Relaxed surfaces of ZrNi5Zn7 (Imm2)

Miller indices refer to the conventional cell with roughly a = 5.0 Å, b = 8.4 Å, c = 8.4 Å. A slab's termination, or an adsorbate's site, needn't be the most stable one. Unless it was free, the lattice is the bulk crystal's, which may come from another functional.

A (001) slab with O added as an adsorbate (10 Ni, 1 O, 14 Zn and 2 Zr atoms), relaxed in RPBE with the first 13 atoms held:
27
Lattice="5.0342 0 0 0 8.5386 0 0 0 22.5138" pbc="T T F"
Zn 0 0 6.294
Zn 0 4.269 7.011
Zn 2.517 4.269 7.303
Ni 1.213 2.05 7.405
Ni 3.822 2.05 7.405
Ni 1.213 6.489 7.405
Ni 3.822 6.489 7.405
Ni 2.517 0 7.616
Zr 0 0 8.99
Zn 2.517 1.753 9.424
Zn 2.517 6.785 9.424
Zn 0 2.906 9.509
Zn 0 5.632 9.509
Zn 2.517 4.244 10.496
Zn 2.517 8.526 11.335
Ni 1.264 2.135 11.541
Ni 3.77 2.135 11.541
Ni 1.274 6.377 11.552
Ni 3.76 6.377 11.552
Ni 0 4.264 11.784
Zn 0 8.521 12.249
Zr 2.517 4.303 13.288
Zn 0 5.979 13.61
Zn 2.517 1.354 13.726
Zn 0 2.503 13.659
Zn 2.517 7.298 13.769
O 2.517 5.484 14.778

A (001) slab with O added as an adsorbate (10 Ni, 1 O, 14 Zn and 2 Zr atoms), relaxed in RPBE with the first 13 atoms held:
27
Lattice="5.0342 0 0 0 8.5386 0 0 0 22.5138" pbc="T T F"
Zn 0 0 6.294
Zn 0 4.269 7.011
Zn 2.517 4.269 7.303
Ni 1.213 2.05 7.405
Ni 3.822 2.05 7.405
Ni 1.213 6.489 7.405
Ni 3.822 6.489 7.405
Ni 2.517 0 7.616
Zr 0 0 8.99
Zn 2.517 1.753 9.424
Zn 2.517 6.785 9.424
Zn 0 2.906 9.509
Zn 0 5.632 9.509
Zn 2.517 4.269 10.465
Zn 2.517 0 11.263
Ni 1.275 2.151 11.569
Ni 3.759 2.151 11.569
Ni 1.275 6.388 11.569
Ni 3.759 6.388 11.569
Ni 0 4.269 11.762
Zn 0 0 12.195
Zr 2.517 4.269 13.282
Zn 0 2.473 13.641
Zn 0 6.066 13.641
Zn 2.517 1.284 13.697
Zn 2.517 7.254 13.697
O 2.517 4.269 15.087

A (001) slab with C added as an adsorbate (1 C, 30 Ni, 42 Zn and 6 Zr atoms), relaxed in r2SCAN with the first 42 atoms held:
79
Lattice="4.9113 8.3382 0 -4.9113 8.3382 0 0 0 26.4132" pbc="T T F"
Zn 0 0 6.299
Zn 0 8.338 6.299
Zn 0 4.169 6.989
Zn 0 12.507 6.989
Zn -2.456 4.169 7.182
Zn 2.456 4.169 7.182
Ni -3.722 6.327 7.333
Ni -1.19 6.327 7.333
Ni 1.19 6.327 7.333
Ni 3.722 6.327 7.333
Ni -3.722 10.35 7.333
Ni -1.19 10.35 7.333
Ni 1.19 10.35 7.333
Ni 3.722 10.35 7.333
Ni -2.456 8.338 7.555
Ni 2.456 8.338 7.555
Zr 0 0 8.937
Zr 0 8.338 8.937
Zn -2.456 6.576 9.313
Zn 2.456 6.576 9.313
Zn -2.456 10.1 9.313
Zn 2.456 10.1 9.313
Zn 0 2.875 9.394
Zn 0 5.464 9.394
Zn 0 11.213 9.394
Zn 0 13.802 9.394
Zn -2.456 4.169 10.397
Zn 2.456 4.169 10.397
Zn -2.456 8.338 11.143
Zn 2.456 8.338 11.143
Ni -1.242 2.118 11.393
Ni 1.242 2.118 11.393
Ni -1.242 6.22 11.393
Ni 1.242 6.22 11.393
Ni -1.242 10.456 11.393
Ni 1.242 10.456 11.393
Ni -1.242 14.559 11.393
Ni 1.242 14.559 11.393
Ni 0 4.169 11.628
Ni 0 12.507 11.628
Zn 0 0 11.914
Zn 0 8.338 11.914
Zr 2.456 4.18 13.191
Zr 2.456 12.496 13.191
Zn 0.003 2.41 13.432
Zn -0.003 5.929 13.432
Zn -0.003 10.748 13.432
Zn 0.003 14.267 13.432
Zn -2.456 7.015 13.486
Zn 2.456 7.055 13.494
Zn 2.456 9.622 13.494
Zn -2.456 9.661 13.486
Zn -4.881 8.338 14.554
Zn -0.03 8.338 14.554
Zn 0 4.169 15.222
Zn 0 12.507 15.222
Ni -3.675 6.273 15.535
Ni -1.236 6.273 15.535
Ni 1.24 6.252 15.497
Ni 3.672 6.252 15.497
Ni -3.675 10.403 15.535
Ni -1.236 10.403 15.535
Ni 1.24 10.424 15.497
Ni 3.672 10.424 15.497
Ni -2.456 8.338 15.597
Ni 2.456 8.338 15.704
Zn -2.456 4.202 16.319
Zn -2.456 12.475 16.319
Zr 0.286 8.338 17.26
Zr 4.626 8.338 17.26
Zn 0.037 2.862 17.54
Zn -0.037 5.476 17.54
Zn -0.037 11.2 17.54
Zn 0.037 13.814 17.54
Zn -2.456 6.877 17.594
Zn -2.456 9.8 17.594
Zn 2.456 6.333 17.691
C 2.456 8.338 17.747
Zn 2.456 10.344 17.691

A (001) slab with C added as an adsorbate (1 C, 30 Ni, 42 Zn and 6 Zr atoms), relaxed in r2SCAN with the first 38 atoms held:
79
Lattice="4.9113 8.3382 0 -4.9113 8.3382 0 0 0 26.4132" pbc="T T F"
Zn 0 2.846 6.327
Zn 0 5.492 6.327
Zn -2.456 6.735 6.267
Zn 2.456 6.735 6.267
Zn -2.456 9.941 6.267
Zn 2.456 9.941 6.267
Zn 0 11.185 6.327
Zn 0 13.83 6.327
Zr 0 0 6.838
Zr 0 8.338 6.838
Zn -2.456 4.169 7.645
Zn 2.456 4.169 7.645
Ni -2.456 8.338 8.207
Ni 2.456 8.338 8.207
Ni -3.683 6.29 8.367
Ni -1.229 6.29 8.367
Ni 1.229 6.29 8.367
Ni 3.683 6.29 8.367
Ni -3.683 10.386 8.367
Ni -1.229 10.386 8.367
Ni 1.229 10.386 8.367
Ni 3.683 10.386 8.367
Zn 0 4.169 8.648
Zn 0 12.507 8.648
Zn 0 0 9.471
Zn 0 8.338 9.471
Zn -2.456 7.034 10.397
Zn 2.456 7.034 10.397
Zn -2.456 9.643 10.397
Zn 2.456 9.643 10.397
Zn 0 2.422 10.476
Zn 0 5.916 10.476
Zn 0 10.76 10.476
Zn 0 14.254 10.476
Zr -2.456 4.169 10.806
Zr 2.456 4.169 10.806
Zn 0 0 11.999
Zn 0 8.338 11.999
Ni 0.008 4.173 12.311
Ni -0.008 12.511 12.311
Ni -1.241 2.124 12.521
Ni 1.246 2.117 12.533
Ni -1.243 6.222 12.519
Ni 1.243 6.229 12.522
Ni 3.668 6.229 12.522
Ni -1.246 10.455 12.533
Ni 1.241 10.462 12.521
Ni 1.243 14.56 12.519
Zn -2.456 8.345 12.759
Zn 2.456 8.346 12.768
Zn -2.456 4.188 13.53
Zn -2.456 12.502 13.532
Zn 0.012 2.879 14.525
Zn -0.003 5.467 14.518
Zn -0.012 11.217 14.525
Zn 0.003 13.806 14.518
Zn -2.456 6.622 14.59
Zn 2.456 6.565 14.599
Zn -2.456 10.089 14.637
Zn 2.456 10.133 14.591
Zr 0.057 8.336 14.949
Zr 4.854 8.336 14.949
Ni 2.456 8.37 16.337
Ni -2.456 8.328 16.461
Ni -1.191 2.054 16.576
Ni -3.724 6.341 16.567
Ni -1.187 6.341 16.567
Ni 1.182 6.37 16.587
Ni 3.729 6.37 16.587
Ni 1.191 10.393 16.576
Ni 1.188 2.079 16.717
Zn -2.456 4.198 16.749
Zn 2.456 4.269 16.739
Ni -1.188 10.418 16.717
Zn -0.01 4.215 16.957
Zn 0.01 12.553 16.957
Zn 0.053 8.359 17.618
Zn 4.859 8.359 17.618
C -2.456 9.631 17.672

A (001) slab (30 Ni, 42 Zn and 6 Zr atoms), relaxed in r2SCAN with the first 42 atoms held:
78
Lattice="4.9113 8.3382 0 -4.9113 8.3382 0 0 0 26.4132" pbc="T T F"
Zn 0 0 6.299
Zn 0 8.338 6.299
Zn 0 4.169 6.989
Zn 0 12.507 6.989
Zn -2.456 4.169 7.182
Zn 2.456 4.169 7.182
Ni -3.722 6.327 7.333
Ni -1.19 6.327 7.333
Ni 1.19 6.327 7.333
Ni 3.722 6.327 7.333
Ni -3.722 10.35 7.333
Ni -1.19 10.35 7.333
Ni 1.19 10.35 7.333
Ni 3.722 10.35 7.333
Ni -2.456 8.338 7.555
Ni 2.456 8.338 7.555
Zr 0 0 8.937
Zr 0 8.338 8.937
Zn -2.456 6.576 9.313
Zn 2.456 6.576 9.313
Zn -2.456 10.1 9.313
Zn 2.456 10.1 9.313
Zn 0 2.875 9.394
Zn 0 5.464 9.394
Zn 0 11.213 9.394
Zn 0 13.802 9.394
Zn -2.456 4.169 10.397
Zn 2.456 4.169 10.397
Zn -2.456 8.338 11.143
Zn 2.456 8.338 11.143
Ni -1.242 2.118 11.393
Ni 1.242 2.118 11.393
Ni -1.242 6.22 11.393
Ni 1.242 6.22 11.393
Ni -1.242 10.456 11.393
Ni 1.242 10.456 11.393
Ni -1.242 14.559 11.393
Ni 1.242 14.559 11.393
Ni 0 4.169 11.628
Ni 0 12.507 11.628
Zn 0 0 11.914
Zn 0 8.338 11.914
Zr -2.456 4.168 13.167
Zr 2.456 4.17 13.167
Zn 0.001 2.459 13.449
Zn -0.001 5.879 13.449
Zn -0.001 10.797 13.449
Zn 0.001 14.217 13.449
Zn -2.456 7.021 13.503
Zn 2.456 7.02 13.501
Zn -2.456 9.655 13.503
Zn 2.456 9.656 13.501
Zn -4.901 8.338 14.435
Zn -0.01 8.338 14.435
Zn 0 4.169 15.297
Zn 0 12.507 15.297
Ni -3.681 6.287 15.547
Ni -1.23 6.287 15.547
Ni 1.233 6.29 15.545
Ni 3.679 6.29 15.545
Ni -3.681 10.389 15.547
Ni -1.23 10.389 15.547
Ni 1.233 10.387 15.545
Ni 3.679 10.387 15.545
Ni -2.456 8.338 15.703
Ni 2.456 8.338 15.682
Zn 2.456 4.172 16.304
Zn 2.456 12.504 16.304
Zr -4.908 8.338 17.071
Zr -0.004 8.338 17.071
Zn -0.004 2.839 17.597
Zn 0.004 5.499 17.597
Zn -2.456 6.725 17.647
Zn 2.456 6.766 17.644
Zn 2.456 9.91 17.644
Zn -2.456 9.952 17.647
Zn 0.004 11.177 17.597
Zn -0.004 13.837 17.597

A (001) slab with O added as an adsorbate (30 Ni, 1 O, 42 Zn and 6 Zr atoms), relaxed in r2SCAN with the first 42 atoms held:
79
Lattice="4.9113 8.3382 0 -4.9113 8.3382 0 0 0 26.4132" pbc="T T F"
Zn 0 0 6.299
Zn 0 8.338 6.299
Zn 0 4.169 6.989
Zn 0 12.507 6.989
Zn -2.456 4.169 7.182
Zn 2.456 4.169 7.182
Ni -3.722 6.327 7.333
Ni -1.19 6.327 7.333
Ni 1.19 6.327 7.333
Ni 3.722 6.327 7.333
Ni -3.722 10.35 7.333
Ni -1.19 10.35 7.333
Ni 1.19 10.35 7.333
Ni 3.722 10.35 7.333
Ni -2.456 8.338 7.555
Ni 2.456 8.338 7.555
Zr 0 0 8.937
Zr 0 8.338 8.937
Zn -2.456 6.576 9.313
Zn 2.456 6.576 9.313
Zn -2.456 10.1 9.313
Zn 2.456 10.1 9.313
Zn 0 2.875 9.394
Zn 0 5.464 9.394
Zn 0 11.213 9.394
Zn 0 13.802 9.394
Zn -2.456 4.169 10.397
Zn 2.456 4.169 10.397
Zn -2.456 8.338 11.143
Zn 2.456 8.338 11.143
Ni -1.242 2.118 11.393
Ni 1.242 2.118 11.393
Ni -1.242 6.22 11.393
Ni 1.242 6.22 11.393
Ni -1.242 10.456 11.393
Ni 1.242 10.456 11.393
Ni -1.242 14.559 11.393
Ni 1.242 14.559 11.393
Ni 0 4.169 11.628
Ni 0 12.507 11.628
Zn 0 0 11.914
Zn 0 8.338 11.914
Zr -2.451 12.512 13.185
Zr 2.447 12.512 13.179
Zn 0.008 2.433 13.448
Zn -0.009 5.884 13.429
Zn 0.008 10.788 13.437
Zn -0.006 14.236 13.442
Zn -2.469 7.033 13.491
Zn 2.463 7.033 13.499
Zn 2.459 9.635 13.488
Zn -2.49 9.655 13.507
Zn 0.011 8.338 14.415
Zn 4.88 8.328 14.546
Zn -0.021 4.166 15.291
Zn -0.007 12.495 15.28
Ni -3.677 6.258 15.516
Ni -1.244 6.284 15.513
Ni 1.211 6.276 15.495
Ni 3.663 6.258 15.531
Ni -1.231 10.388 15.489
Ni 1.235 10.386 15.542
Ni 3.642 10.418 15.506
Ni 1.202 2.048 15.598
Ni -2.476 8.332 15.681
Ni 2.457 8.336 15.739
Zn -2.463 12.48 16.275
Zn 2.45 12.506 16.306
Zr -0.033 8.304 17.034
Zr -0.066 0.115 17.268
Zn 0.025 2.984 17.625
Zn -0.056 5.508 17.606
Zn 2.391 6.614 17.584
Zn -2.484 6.733 17.617
Zn -2.348 9.948 17.587
Zn -0.003 11.167 17.593
Zn 0.006 13.84 17.552
Zn 2.332 9.931 17.686
O -0.801 1.376 18.569

A (001) slab with O added as an adsorbate (30 Ni, 1 O, 42 Zn and 6 Zr atoms), relaxed in r2SCAN with the first 42 atoms held:
79
Lattice="4.9113 8.3382 0 -4.9113 8.3382 0 0 0 26.4132" pbc="T T F"
Zn 0 0 6.299
Zn 0 8.338 6.299
Zn 0 4.169 6.989
Zn 0 12.507 6.989
Zn -2.456 4.169 7.182
Zn 2.456 4.169 7.182
Ni -3.722 6.327 7.333
Ni -1.19 6.327 7.333
Ni 1.19 6.327 7.333
Ni 3.722 6.327 7.333
Ni -3.722 10.35 7.333
Ni -1.19 10.35 7.333
Ni 1.19 10.35 7.333
Ni 3.722 10.35 7.333
Ni -2.456 8.338 7.555
Ni 2.456 8.338 7.555
Zr 0 0 8.937
Zr 0 8.338 8.937
Zn -2.456 6.576 9.313
Zn 2.456 6.576 9.313
Zn -2.456 10.1 9.313
Zn 2.456 10.1 9.313
Zn 0 2.875 9.394
Zn 0 5.464 9.394
Zn 0 11.213 9.394
Zn 0 13.802 9.394
Zn -2.456 4.169 10.397
Zn 2.456 4.169 10.397
Zn -2.456 8.338 11.143
Zn 2.456 8.338 11.143
Ni -1.242 2.118 11.393
Ni 1.242 2.118 11.393
Ni -1.242 6.22 11.393
Ni 1.242 6.22 11.393
Ni -1.242 10.456 11.393
Ni 1.242 10.456 11.393
Ni -1.242 14.559 11.393
Ni 1.242 14.559 11.393
Ni 0 4.169 11.628
Ni 0 12.507 11.628
Zn 0 0 11.914
Zn 0 8.338 11.914
Zr -2.448 12.508 13.19
Zr 2.448 12.508 13.19
Zn 0 5.884 13.43
Zn 0 10.782 13.421
Zn 0 14.235 13.44
Zn 0 2.435 13.452
Zn -2.467 7.033 13.501
Zn 2.467 7.033 13.501
Zn -2.489 9.638 13.497
Zn 2.489 9.638 13.497
Zn 0 8.333 14.423
Zn 0 16.662 14.544
Zn 0 4.165 15.294
Zn 0 12.487 15.27
Ni -3.665 6.238 15.518
Ni 3.665 6.238 15.518
Ni -1.226 6.281 15.506
Ni 1.226 6.281 15.506
Ni -1.23 10.388 15.485
Ni 1.23 10.388 15.485
Ni -3.673 10.405 15.563
Ni 3.673 10.405 15.563
Ni -2.477 8.334 15.728
Ni 2.477 8.334 15.728
Zn -2.463 12.487 16.319
Zn 2.463 12.487 16.319
Zr 0 8.287 17.049
Zr 0 0.098 17.277
Zn 0 13.814 17.54
Zn 0 2.975 17.63
Zn 0 5.498 17.604
Zn -2.438 6.663 17.598
Zn 2.438 6.663 17.598
Zn -2.315 9.954 17.599
Zn 2.315 9.954 17.599
Zn 0 11.163 17.593
O 0 1.325 18.714
